Relaxed structures from a DFT study of As on Si's site next to As on Si's site in Si (Fd-3m)

They can include metastable forms, forms that only their symmetry keeps from distorting, and reference structures, such as a clean host or a free molecule. Many lattices were held, and may come from another functional. Learned potentials proposed many of the starting structures, and made any amorphous part.

A supercell with the defect (2 As and 214 Si atoms), relaxed in r2SCAN:
216
Lattice="16.3327 0 0 0 0 16.3327 0 -16.3327 0" pbc="T T T"
Si 0.7 -15.633 0.63
Si 6.127 -15.651 0.68
Si 11.572 -15.642 0.66
Si 3.409 -12.924 0.678
Si 8.848 -12.934 0.683
Si 14.294 -12.926 0.678
Si 0.681 -10.205 0.681
Si 6.117 -10.216 0.683
Si 11.568 -10.21 0.681
Si 3.399 -7.484 0.683
Si 8.817 -7.516 0.688
Si 14.285 -7.492 0.687
Si 0.69 -4.761 0.66
Si 6.122 -4.765 0.681
Si 11.516 -4.816 0.671
Si 3.407 -2.039 0.677
Si 8.841 -2.048 0.687
As 13.68 -2.652 1.291
Si 4.766 -14.288 2.037
Si 10.211 -14.296 2.043
Si 15.664 -14.296 2.015
Si 2.045 -11.567 2.037
Si 7.486 -11.571 2.041
Si 12.931 -11.57 2.041
Si 10.204 -8.853 2.044
Si 4.762 -8.847 2.041
Si 15.653 -8.848 2.043
Si 2.036 -6.122 2.043
Si 7.48 -6.128 2.045
Si 12.929 -6.125 2.042
Si 4.763 -3.402 2.041
Si 10.207 -3.404 2.042
Si 2.036 -0.669 2.015
Si 7.485 -0.68 2.043
Si 15.709 -3.489 2.128
Si 12.843 -0.624 2.128
Si 8.843 -15.655 3.409
Si 3.397 -15.649 3.391
Si 14.311 -15.642 3.4
Si 0.684 -12.936 3.391
Si 6.123 -12.93 3.403
Si 11.57 -12.933 3.402
Si 3.403 -10.209 3.403
Si 8.845 -10.213 3.406
Si 14.29 -10.21 3.404
Si 0.678 -7.49 3.409
Si 6.119 -7.487 3.406
Si 11.57 -7.491 3.402
Si 3.399 -4.763 3.402
Si 8.842 -4.763 3.402
Si 0.691 -2.021 3.4
Si 6.123 -2.043 3.404
Si 14.301 -4.816 3.455
Si 11.517 -2.032 3.455
Si 2.042 -14.291 4.758
Si 7.483 -14.291 4.761
Si 12.928 -14.296 4.761
Si 4.765 -11.568 4.761
Si 10.206 -11.575 4.765
Si 15.651 -11.577 4.757
Si 2.042 -8.85 4.762
Si 12.927 -8.853 4.767
Si 7.486 -8.847 4.764
Si 15.653 -6.171 4.81
Si 4.757 -6.126 4.765
Si 10.21 -6.123 4.762
Si 2.036 -3.404 4.761
Si 7.48 -3.406 4.767
Si 12.929 -3.404 4.764
Si 4.756 -0.682 4.757
Si 10.161 -0.68 4.81
Si 15.649 -0.684 4.77
Si 0.681 -15.651 6.122
Si 6.121 -15.655 6.122
Si 11.562 -15.655 6.129
Si 3.403 -12.93 6.121
Si 8.845 -12.935 6.127
Si 14.288 -12.934 6.123
Si 0.677 -10.212 6.121
Si 6.125 -10.208 6.125
Si 11.565 -10.213 6.126
Si 3.397 -7.488 6.127
Si 8.848 -7.485 6.124
Si 0.678 -4.77 6.129
Si 6.119 -4.767 6.126
Si 11.57 -4.763 6.129
Si 3.399 -2.044 6.123
Si 14.285 -2.048 6.131
Si 14.283 -7.516 6.155
Si 8.817 -2.049 6.155
Si 4.766 -14.289 7.48
Si 10.21 -14.291 7.489
Si 15.653 -14.291 7.483
Si 2.043 -11.567 7.48
Si 7.487 -11.569 7.484
Si 12.93 -11.571 7.486
Si 15.652 -8.862 7.501
Si 4.764 -8.845 7.484
Si 10.208 -8.847 7.486
Si 2.042 -6.123 7.489
Si 7.486 -6.125 7.486
Si 12.927 -6.128 7.492
Si 4.762 -3.402 7.486
Si 10.204 -3.406 7.492
Si 15.653 -3.404 7.487
Si 2.042 -0.68 7.483
Si 7.47 -0.681 7.501
Si 12.928 -0.68 7.487
Si 3.406 -15.651 8.841
Si 14.291 -15.651 8.844
Si 0.682 -12.927 8.841
Si 6.127 -12.93 8.845
Si 11.568 -12.93 8.848
Si 3.403 -10.206 8.845
Si 8.847 -10.208 8.847
Si 6.125 -7.486 8.847
Si 3.403 -4.764 8.848
Si 14.29 -4.765 8.849
Si 0.682 -2.042 8.844
Si 11.568 -2.043 8.849
Si 8.85 -15.655 8.851
Si 14.289 -10.216 8.855
Si 0.677 -7.483 8.851
Si 11.565 -7.487 8.852
Si 8.845 -4.767 8.852
Si 6.117 -2.044 8.855
Si 2.049 -14.284 10.197
Si 7.491 -14.289 10.206
Si 12.934 -14.288 10.206
Si 4.768 -11.565 10.204
Si 10.21 -11.568 10.207
Si 15.656 -11.568 10.207
Si 2.043 -8.842 10.206
Si 7.487 -8.846 10.207
Si 12.93 -8.847 10.21
Si 4.765 -6.122 10.207
Si 10.206 -6.126 10.214
Si 15.651 -6.119 10.216
Si 2.045 -3.398 10.206
Si 7.486 -3.402 10.21
Si 12.931 -3.402 10.209
Si 4.765 -0.677 10.207
Si 10.214 -0.682 10.216
Si 15.656 -0.677 10.203
Si 6.13 -15.651 11.566
Si 0.689 -15.644 11.555
Si 11.58 -15.649 11.575
Si 3.407 -12.926 11.564
Si 8.851 -12.93 11.569
Si 14.293 -12.924 11.563
Si 0.682 -10.202 11.565
Si 6.127 -10.206 11.569
Si 11.568 -10.209 11.569
Si 3.403 -7.482 11.569
Si 8.845 -7.488 11.574
Si 14.288 -7.484 11.573
Si 0.684 -4.752 11.575
Si 6.123 -4.764 11.569
Si 11.57 -4.763 11.572
Si 3.409 -2.039 11.563
Si 8.848 -2.044 11.573
Si 14.294 -2.039 11.565
Si 4.775 -14.284 12.923
Si 10.214 -14.291 12.93
Si 15.671 -14.271 12.91
Si 2.049 -11.558 12.922
Si 7.491 -11.567 12.928
Si 12.934 -11.567 12.927
Si 10.21 -8.85 12.929
Si 4.766 -8.842 12.928
Si 15.653 -8.844 12.929
Si 2.042 -6.119 12.93
Si 7.482 -6.123 12.929
Si 12.928 -6.122 12.935
Si 4.766 -3.398 12.927
Si 10.211 -3.404 12.935
Si 15.663 -3.376 12.935
Si 2.062 -0.661 12.91
Si 7.489 -0.68 12.93
Si 12.957 -0.669 12.935
Si 8.85 -15.651 14.29
Si 3.417 -15.644 14.283
Si 14.341 -15.633 14.272
Si 0.689 -12.916 14.283
Si 6.13 -12.927 14.29
Si 11.58 -12.936 14.288
Si 3.406 -10.202 14.29
Si 8.85 -10.212 14.294
Si 14.291 -10.206 14.29
Si 0.681 -7.483 14.29
Si 6.121 -7.483 14.294
Si 11.562 -7.49 14.294
Si 3.397 -4.752 14.288
Si 8.842 -4.77 14.294
Si 14.311 -4.761 14.281
Si 0.7 -1.992 14.271
Si 6.127 -2.042 14.29
Si 11.572 -2.021 14.281
Si 2.061 -14.271 15.633
Si 12.957 -14.296 15.641
Si 4.765 -11.568 15.648
Si 15.656 -11.564 15.648
Si 12.843 -3.49 15.595
Si 2.036 -3.376 15.641
Si 4.769 -0.677 15.648
Si 7.489 -14.291 15.651
Si 10.214 -11.577 15.653
Si 7.47 -8.863 15.652
Si 2.042 -8.844 15.651
Si 12.928 -8.848 15.651
Si 10.161 -6.172 15.651
Si 4.756 -6.118 15.653
Si 15.649 -6.131 15.656
Si 7.485 -3.404 15.652
Si 10.202 -0.684 15.656
As 15.585 -0.749 15.72
